Relaxed structures from a DFT study of interstitial C at the coincidence interface of Al-terminated θ-CuAl2(001) with two sheets of graphene

They can include metastable forms and reference structures, such as a clean host or a free molecule. Learned potentials proposed many of the starting structures, and made any amorphous part.

A slab (Al60C81Cu30), relaxed in r2SCAN+rVV10 with the first 58 atoms held:
171
Lattice="5.9905 5.9905 0 -11.981 5.9905 0 0 0 29.23" pbc="T T F"
C -1.664 1.918 9.841
C -3.055 2.309 9.832
C 0.729 2.502 9.838
C -0.66 2.914 9.816
C -5.859 3.106 9.823
C -1.061 4.307 9.814
C -2.451 4.716 9.832
C -7.655 4.902 9.823
C 1.332 4.911 9.85
C -9.041 5.315 9.835
C -0.06 5.302 9.836
C -5.254 5.507 9.826
C 3.722 5.499 9.838
C 2.335 5.91 9.822
C -11.84 6.102 9.85
C -2.864 6.102 9.829
C -4.254 6.506 9.815
C -9.45 6.704 9.817
C -10.842 7.105 9.822
C 1.934 7.302 9.817
C -8.452 7.706 9.832
C 0.545 7.71 9.835
C -4.659 7.897 9.829
C -6.044 8.309 9.832
C -2.257 8.504 9.838
C -8.843 9.097 9.841
C -1.26 9.5 9.814
C -6.454 9.7 9.814
C -7.846 10.1 9.816
C -5.459 10.701 9.836
C 1.737 3.51 9.893
C -3.456 3.708 9.882
C -4.858 4.113 9.86
C -6.648 5.902 9.86
C 4.729 6.506 9.893
C -0.46 6.701 9.895
C -1.862 7.109 9.878
C -7.053 7.305 9.882
C -3.652 8.898 9.878
C -4.059 10.301 9.895
Cu -1.098 0.675 12.141
Cu 1.895 3.673 12.141
Cu -3.961 3.789 12.129
Cu -6.971 6.799 12.129
Cu -0.973 6.787 12.128
Cu -3.974 9.788 12.128
Al -3.086 1.701 13.387
Al -0.11 2.755 13.391
Al -7.935 4.728 13.38
Al -1.942 4.727 13.384
Al 3.975 4.66 13.391
Al -10.982 5.792 13.383
Al -4.933 5.828 13.38
Al 1.022 5.769 13.383
Al -9.06 7.675 13.387
Al -3.03 7.73 13.375
Al -6.034 8.819 13.384
Al -0.043 8.815 13.38
C -6.014 3.684 4.917
C -5.754 2.921 6.178
C -6.261 4.458 6.181
C -3.824 4.987 6.445
C -5.191 5.415 6.421
C -0.833 7.954 6.424
C -2.2 8.383 6.447
C -0.216 1.391 6.531
C -1.605 1.789 6.529
C 0.781 2.396 6.526
C -4.354 2.556 6.46
C -2.006 3.179 6.515
C -3.397 3.572 6.469
C 0.377 3.785 6.521
C -1.009 4.183 6.521
C 2.779 4.385 6.523
C -7.66 4.824 6.461
C 1.384 4.79 6.515
C 3.785 5.381 6.529
C -10.409 5.591 6.531
C -1.422 5.577 6.517
C -11.798 5.989 6.532
C -2.815 5.986 6.496
C -8.028 6.203 6.519
C 0.984 6.172 6.5
C -9.414 6.601 6.535
C -0.42 6.574 6.494
C -5.604 6.795 6.493
C 3.39 6.769 6.534
C -7.008 7.199 6.501
C 2.004 7.167 6.516
C -3.21 7.383 6.497
C -4.602 7.793 6.517
C -9.809 7.989 6.528
C -7.408 8.58 6.516
C -8.803 8.985 6.523
C -5.015 9.187 6.525
C -6.401 9.585 6.522
C -2.627 9.798 6.471
C -4.017 10.191 6.52
C -6.805 10.974 6.527
Cu -1.041 0.731 14.517
Cu 1.951 3.73 14.519
Cu -3.998 3.766 14.506
Cu -6.995 6.763 14.504
Cu -1.005 6.763 14.51
Cu -3.997 9.755 14.51
Al 1.016 1.689 15.718
Al -1.968 2.795 15.708
Al -6.048 4.715 15.696
Al -0.078 4.703 15.717
Al -9.046 5.807 15.709
Al -3.055 5.809 15.71
Al 2.909 5.786 15.718
Al -4.951 7.705 15.709
Al 1.036 7.705 15.71
Al -7.963 8.791 15.706
Al -1.953 8.804 15.715
Al -6.062 10.686 15.715
Cu -1.028 0.75 16.914
Cu 1.969 3.743 16.916
Cu -4.008 3.759 16.907
Cu -7.002 6.753 16.905
Cu -1.011 6.753 16.911
Cu -4.007 9.749 16.91
Al -3.048 1.724 18.093
Al -0.058 2.782 18.102
Al -7.97 4.723 18.094
Al -1.979 4.723 18.096
Al 4.001 4.713 18.101
Al -10.973 5.782 18.093
Al -4.976 5.785 18.088
Al 1.011 5.781 18.094
Al -9.035 7.712 18.092
Al -3.042 7.718 18.09
Al -6.038 8.78 18.093
Al -0.048 8.781 18.095
Cu -1.018 0.754 19.311
Cu -4.01 3.755 19.304
Cu 1.975 3.752 19.312
Cu -7.006 6.751 19.303
Cu -1.016 6.751 19.308
Cu -4.01 9.745 19.308
Al 1.03 1.704 20.478
Al -1.961 2.805 20.472
Al -6.063 4.702 20.466
Al -0.074 4.703 20.476
Al -9.055 5.803 20.472
Al -3.065 5.802 20.473
Al 2.925 5.801 20.478
Al -4.959 7.695 20.471
Al 1.032 7.697 20.474
Al -7.952 8.796 20.471
Al -1.961 8.796 20.476
Al -6.061 10.69 20.475
Cu -4.012 3.753 21.749
Cu -7.008 6.749 21.749
Cu -1.014 0.757 21.759
Cu 1.978 3.755 21.757
Cu -1.018 6.75 21.757
Cu -4.011 9.743 21.753
Al -3.09 1.686 22.72
Al -0.099 2.834 22.72
Al -7.929 4.679 22.72
Al -1.94 4.676 22.719
Al 4.057 4.671 22.72
Al -10.913 5.827 22.717
Al -4.939 5.817 22.718
Al 1.063 5.832 22.717
Al -9.079 7.675 22.719
Al -3.103 7.663 22.714
Al -6.083 8.816 22.721
Al -0.097 8.826 22.718

A slab (Al60C80Cu30), relaxed in r2SCAN+rVV10 with the first 58 atoms held:
170
Lattice="5.9905 5.9905 0 -11.981 5.9905 0 0 0 29.23" pbc="T T F"
C -1.664 1.918 9.841
C -3.055 2.309 9.832
C 0.729 2.502 9.838
C -0.66 2.914 9.816
C -5.859 3.106 9.823
C -1.061 4.307 9.814
C -2.451 4.716 9.832
C -7.655 4.902 9.823
C 1.332 4.911 9.85
C -9.041 5.315 9.835
C -0.06 5.302 9.836
C -5.254 5.507 9.826
C 3.722 5.499 9.838
C 2.335 5.91 9.822
C -11.84 6.102 9.85
C -2.864 6.102 9.829
C -4.254 6.506 9.815
C -9.45 6.704 9.817
C -10.842 7.105 9.822
C 1.934 7.302 9.817
C -8.452 7.706 9.832
C 0.545 7.71 9.835
C -4.659 7.897 9.829
C -6.044 8.309 9.832
C -2.257 8.504 9.838
C -8.843 9.097 9.841
C -1.26 9.5 9.814
C -6.454 9.7 9.814
C -7.846 10.1 9.816
C -5.459 10.701 9.836
C 1.737 3.51 9.893
C -3.456 3.708 9.882
C -4.858 4.113 9.86
C -6.648 5.902 9.86
C 4.729 6.506 9.893
C -0.46 6.701 9.895
C -1.862 7.109 9.878
C -7.053 7.305 9.882
C -3.652 8.898 9.878
C -4.059 10.301 9.895
Cu -1.098 0.675 12.141
Cu 1.895 3.673 12.141
Cu -3.961 3.789 12.129
Cu -6.971 6.799 12.129
Cu -0.973 6.787 12.128
Cu -3.974 9.788 12.128
Al -3.086 1.701 13.387
Al -0.11 2.755 13.391
Al -7.935 4.728 13.38
Al -1.942 4.727 13.384
Al 3.975 4.66 13.391
Al -10.982 5.792 13.383
Al -4.933 5.828 13.38
Al 1.022 5.769 13.383
Al -9.06 7.675 13.387
Al -3.03 7.73 13.375
Al -6.034 8.819 13.384
Al -0.043 8.815 13.38
C -0.317 1.411 6.485
C -1.71 1.815 6.485
C 0.686 2.414 6.484
C -4.51 2.609 6.485
C -5.903 3.013 6.485
C -2.114 3.208 6.485
C -3.507 3.612 6.486
C 0.282 3.807 6.484
C -1.111 4.211 6.484
C -6.307 4.406 6.484
C 2.678 4.406 6.485
C -7.701 4.81 6.484
C 1.285 4.81 6.485
C -3.911 5.005 6.485
C -5.304 5.409 6.485
C 3.681 5.409 6.484
C -10.5 5.605 6.486
C -1.515 5.604 6.485
C -11.894 6.008 6.485
C -2.908 6.008 6.484
C -8.104 6.203 6.485
C 0.882 6.204 6.486
C -9.498 6.607 6.484
C -0.512 6.607 6.487
C -5.708 6.803 6.485
C 3.277 6.802 6.484
C -7.101 7.206 6.486
C 1.884 7.206 6.484
C -3.312 7.402 6.484
C -4.705 7.805 6.484
C -9.902 8.001 6.484
C -0.916 8.001 6.486
C -2.309 8.404 6.486
C -7.505 8.6 6.485
C -8.899 9.003 6.485
C -5.109 9.199 6.485
C -6.503 9.602 6.484
C -2.713 9.798 6.486
C -4.106 10.201 6.487
C -6.906 10.996 6.484
Cu -1.041 0.731 14.517
Cu 1.951 3.73 14.519
Cu -3.998 3.766 14.506
Cu -6.995 6.763 14.504
Cu -1.005 6.763 14.51
Cu -3.997 9.755 14.511
Al 1.015 1.69 15.718
Al -1.968 2.795 15.708
Al -6.048 4.715 15.696
Al -0.078 4.703 15.717
Al -9.046 5.807 15.709
Al -3.055 5.809 15.711
Al 2.909 5.786 15.718
Al -4.951 7.705 15.709
Al 1.036 7.705 15.711
Al -7.963 8.791 15.706
Al -1.953 8.804 15.715
Al -6.062 10.686 15.715
Cu -1.028 0.75 16.915
Cu 1.969 3.743 16.916
Cu -4.008 3.759 16.908
Cu -7.002 6.752 16.905
Cu -1.011 6.753 16.911
Cu -4.007 9.749 16.911
Al -3.048 1.724 18.093
Al -0.058 2.782 18.102
Al -7.97 4.723 18.094
Al -1.979 4.723 18.096
Al 4.001 4.714 18.101
Al -10.972 5.782 18.093
Al -4.976 5.785 18.088
Al 1.012 5.781 18.095
Al -9.035 7.713 18.092
Al -3.042 7.718 18.09
Al -6.038 8.78 18.094
Al -0.048 8.781 18.096
Cu -1.017 0.754 19.312
Cu -4.01 3.756 19.304
Cu 1.975 3.753 19.312
Cu -7.005 6.751 19.303
Cu -1.015 6.751 19.309
Cu -4.01 9.746 19.308
Al 1.032 1.706 20.479
Al -1.961 2.804 20.47
Al -6.064 4.701 20.468
Al -0.075 4.702 20.479
Al -9.053 5.805 20.472
Al -3.064 5.803 20.474
Al 2.926 5.803 20.479
Al -4.957 7.696 20.472
Al 1.033 7.698 20.475
Al -7.953 8.796 20.47
Al -1.961 8.796 20.474
Al -6.062 10.689 20.478
Cu -4.015 3.755 21.749
Cu -7.006 6.746 21.749
Cu -1.013 0.754 21.76
Cu 1.975 3.757 21.758
Cu -1.017 6.748 21.758
Cu -4.014 9.744 21.753
Al -3.081 1.695 22.725
Al -0.101 2.832 22.721
Al -7.932 4.678 22.72
Al -1.943 4.673 22.72
Al 4.056 4.668 22.72
Al -10.905 5.835 22.713
Al -4.932 5.825 22.715
Al 1.071 5.842 22.713
Al -9.071 7.684 22.724
Al -3.096 7.671 22.718
Al -6.085 8.813 22.721
Al -0.1 8.825 22.718

A slab (Al60C80Cu30), relaxed in r2SCAN+rVV10 with the first 58 atoms held:
170
Lattice="5.9905 5.9905 0 -11.981 5.9905 0 0 0 29.23" pbc="T T F"
C -1.664 1.918 9.841
C -3.055 2.309 9.832
C 0.729 2.502 9.838
C -0.66 2.914 9.816
C -5.859 3.106 9.823
C -1.061 4.307 9.814
C -2.451 4.716 9.832
C -7.655 4.902 9.823
C 1.332 4.911 9.85
C -9.041 5.315 9.835
C -0.06 5.302 9.836
C -5.254 5.507 9.826
C 3.722 5.499 9.838
C 2.335 5.91 9.822
C -11.84 6.102 9.85
C -2.864 6.102 9.829
C -4.254 6.506 9.815
C -9.45 6.704 9.817
C -10.842 7.105 9.822
C 1.934 7.302 9.817
C -8.452 7.706 9.832
C 0.545 7.71 9.835
C -4.659 7.897 9.829
C -6.044 8.309 9.832
C -2.257 8.504 9.838
C -8.843 9.097 9.841
C -1.26 9.5 9.814
C -6.454 9.7 9.814
C -7.846 10.1 9.816
C -5.459 10.701 9.836
C 1.737 3.51 9.893
C -3.456 3.708 9.882
C -4.858 4.113 9.86
C -6.648 5.902 9.86
C 4.729 6.506 9.893
C -0.46 6.701 9.895
C -1.862 7.109 9.878
C -7.053 7.305 9.882
C -3.652 8.898 9.878
C -4.059 10.301 9.895
Cu -1.098 0.675 12.141
Cu 1.895 3.673 12.141
Cu -3.961 3.789 12.129
Cu -6.971 6.799 12.129
Cu -0.973 6.787 12.128
Cu -3.974 9.788 12.128
Al -3.086 1.701 13.387
Al -0.11 2.755 13.391
Al -7.935 4.728 13.38
Al -1.942 4.727 13.384
Al 3.975 4.66 13.391
Al -10.982 5.792 13.383
Al -4.933 5.828 13.38
Al 1.022 5.769 13.383
Al -9.06 7.675 13.387
Al -3.03 7.73 13.375
Al -6.034 8.819 13.384
Al -0.043 8.815 13.38
C -0.152 1.544 6.483
C -2.952 2.339 6.483
C -4.346 2.743 6.483
C -0.556 2.938 6.482
C -1.95 3.342 6.482
C 1.84 3.537 6.484
C 0.446 3.941 6.484
C -4.75 4.136 6.484
C -6.143 4.54 6.483
C 2.843 4.54 6.483
C -2.353 4.735 6.483
C -3.747 5.139 6.483
C -8.943 5.334 6.483
C 0.043 5.335 6.483
C -10.336 5.738 6.482
C -1.351 5.738 6.484
C -6.547 5.933 6.483
C 2.439 5.933 6.482
C -7.94 6.337 6.483
C 1.046 6.337 6.482
C -4.151 6.532 6.483
C 4.835 6.532 6.484
C -5.544 6.936 6.483
C 3.442 6.936 6.483
C -10.74 7.131 6.482
C -1.754 7.131 6.485
C -3.148 7.535 6.484
C -8.344 7.731 6.483
C 0.642 7.73 6.483
C -9.738 8.134 6.483
C -0.752 8.134 6.483
C -5.948 8.33 6.483
C -7.341 8.733 6.482
C -3.552 8.929 6.485
C -4.945 9.332 6.484
C -1.155 9.528 6.482
C -2.549 9.931 6.483
C -7.745 10.127 6.482
C -5.349 10.726 6.484
C -6.742 11.129 6.483
Cu -1.041 0.731 14.517
Cu 1.951 3.73 14.519
Cu -3.998 3.766 14.506
Cu -6.995 6.763 14.504
Cu -1.005 6.763 14.51
Cu -3.997 9.755 14.511
Al 1.016 1.689 15.718
Al -1.967 2.795 15.707
Al -6.048 4.715 15.696
Al -0.078 4.703 15.717
Al -9.046 5.806 15.71
Al -3.054 5.809 15.711
Al 2.909 5.786 15.718
Al -4.951 7.705 15.71
Al 1.035 7.705 15.711
Al -7.963 8.791 15.706
Al -1.953 8.804 15.716
Al -6.062 10.686 15.715
Cu -1.028 0.75 16.914
Cu 1.969 3.743 16.917
Cu -4.008 3.759 16.907
Cu -7.002 6.753 16.905
Cu -1.011 6.753 16.912
Cu -4.007 9.749 16.912
Al -3.048 1.724 18.092
Al -0.058 2.782 18.102
Al -7.97 4.723 18.095
Al -1.979 4.723 18.096
Al 4.001 4.713 18.101
Al -10.972 5.782 18.094
Al -4.976 5.786 18.087
Al 1.011 5.78 18.096
Al -9.035 7.713 18.092
Al -3.041 7.718 18.092
Al -6.037 8.781 18.094
Al -0.048 8.781 18.095
Cu -1.018 0.753 19.31
Cu -4.01 3.755 19.302
Cu 1.974 3.752 19.313
Cu -7.006 6.751 19.302
Cu -1.016 6.751 19.31
Cu -4.009 9.744 19.31
Al 1.03 1.705 20.479
Al -1.96 2.805 20.469
Al -6.064 4.701 20.463
Al -0.074 4.704 20.48
Al -9.055 5.803 20.473
Al -3.066 5.801 20.473
Al 2.926 5.802 20.479
Al -4.96 7.694 20.472
Al 1.033 7.697 20.474
Al -7.953 8.797 20.472
Al -1.961 8.795 20.479
Al -6.061 10.689 20.476
Cu -4.012 3.753 21.744
Cu -7.009 6.75 21.748
Cu -1.013 0.756 21.758
Cu 1.977 3.757 21.76
Cu -1.018 6.75 21.761
Cu -4.01 9.741 21.756
Al -3.081 1.694 22.722
Al -0.101 2.834 22.72
Al -7.926 4.679 22.719
Al -1.944 4.675 22.72
Al 4.057 4.671 22.721
Al -10.912 5.826 22.717
Al -4.948 5.809 22.722
Al 1.07 5.841 22.715
Al -9.08 7.676 22.72
Al -3.111 7.654 22.712
Al -6.084 8.816 22.721
Al -0.094 8.826 22.718
